Relaxed structures: F-43m SiGe(110) on Fm-3m NaCl(110)

1 cell of SiGe(110) on 1 of NaCl(110), with [1-10] along [1-10]; the film is strained by +0.4% and +0.4% in the plane and −0.2% along its normal. The learned potential PET-MAD placed the film on the substrate, for up to three pairs of terminations. DFT then relaxed up to 6 Å on each side of the interface, with the rest of the substrate held and the rest of the film rigid, and the same atoms of each slab alone.

The interface (Cl10Ge12H2Na10Si12), relaxed in r2SCAN+rVV10:
46
Lattice="3.9255 0 0 0 5.5514 0 0 0 56" pbc="T T F"
Cl 1.968 0 6.732
Na 1.958 2.779 6.932
Na 0.006 0.002 8.65
Cl 3.924 2.776 8.745
Cl 1.964 0 10.671
Na 1.959 2.776 10.719
Na 0 0 12.653
Cl 0 2.776 12.653
Cl 1.963 0 14.616
Na 1.963 2.776 14.616
Na 0 0 16.578
Cl 0 2.776 16.578
Cl 1.963 0 18.541
Na 1.963 2.776 18.541
Cl 3.924 2.769 20.547
Na 3.924 5.545 20.481
Cl 1.96 5.539 22.393
Na 1.96 2.758 22.561
Na 3.921 5.523 24.333
Cl 3.921 2.85 24.579
Ge 1.957 0.576 26.489
Si 3.92 1.919 26.852
Ge 3.919 3.577 28.567
Si 1.956 4.947 28.564
Ge 1.955 0.756 30.527
Si 3.918 2.14 30.514
Ge 3.918 3.536 32.475
Si 1.956 4.92 32.476
Ge 1.955 0.76 34.427
Si 3.919 2.144 34.428
Ge 3.918 3.536 36.38
Si 1.956 4.92 36.38
Ge 1.955 0.76 38.332
Si 3.919 2.144 38.332
Ge 3.918 3.536 40.284
Si 1.956 4.92 40.284
Ge 1.955 0.76 42.236
Si 3.919 2.144 42.236
Ge 3.922 3.537 44.183
Si 1.959 4.922 44.188
Ge 1.963 0.767 46.133
Si 0 2.147 46.138
Ge 0 3.568 48.046
Si 1.963 4.913 48.061
H 1.964 0.231 49.277
H 0.001 2.683 49.304

The strained slab of F-43m SiGe(110) alone (Ge12H2Si12), relaxed in r2SCAN+rVV10:
26
Lattice="3.9255 0 0 0 5.5514 0 0 0 36" pbc="T T F"
Ge 1.948 0.519 6.528
Si 3.911 1.701 7.274
Ge 3.912 3.539 8.749
Si 1.949 4.92 8.696
Ge 1.948 0.712 10.691
Si 3.91 2.105 10.713
Ge 3.909 3.505 12.665
Si 1.948 4.889 12.665
Ge 1.947 0.729 14.617
Si 3.91 2.113 14.617
Ge 3.909 3.505 16.569
Si 1.948 4.889 16.569
Ge 1.947 0.729 18.521
Si 3.91 2.113 18.521
Ge 3.909 3.505 20.473
Si 1.948 4.889 20.473
Ge 1.947 0.729 22.425
Si 3.91 2.113 22.426
Ge 3.914 3.506 24.373
Si 1.951 4.892 24.378
Ge 1.954 0.736 26.323
Si 3.917 2.116 26.327
Ge 3.917 3.537 28.236
Si 1.955 4.883 28.25
H 1.956 0.2 29.466
H 3.918 2.652 29.493
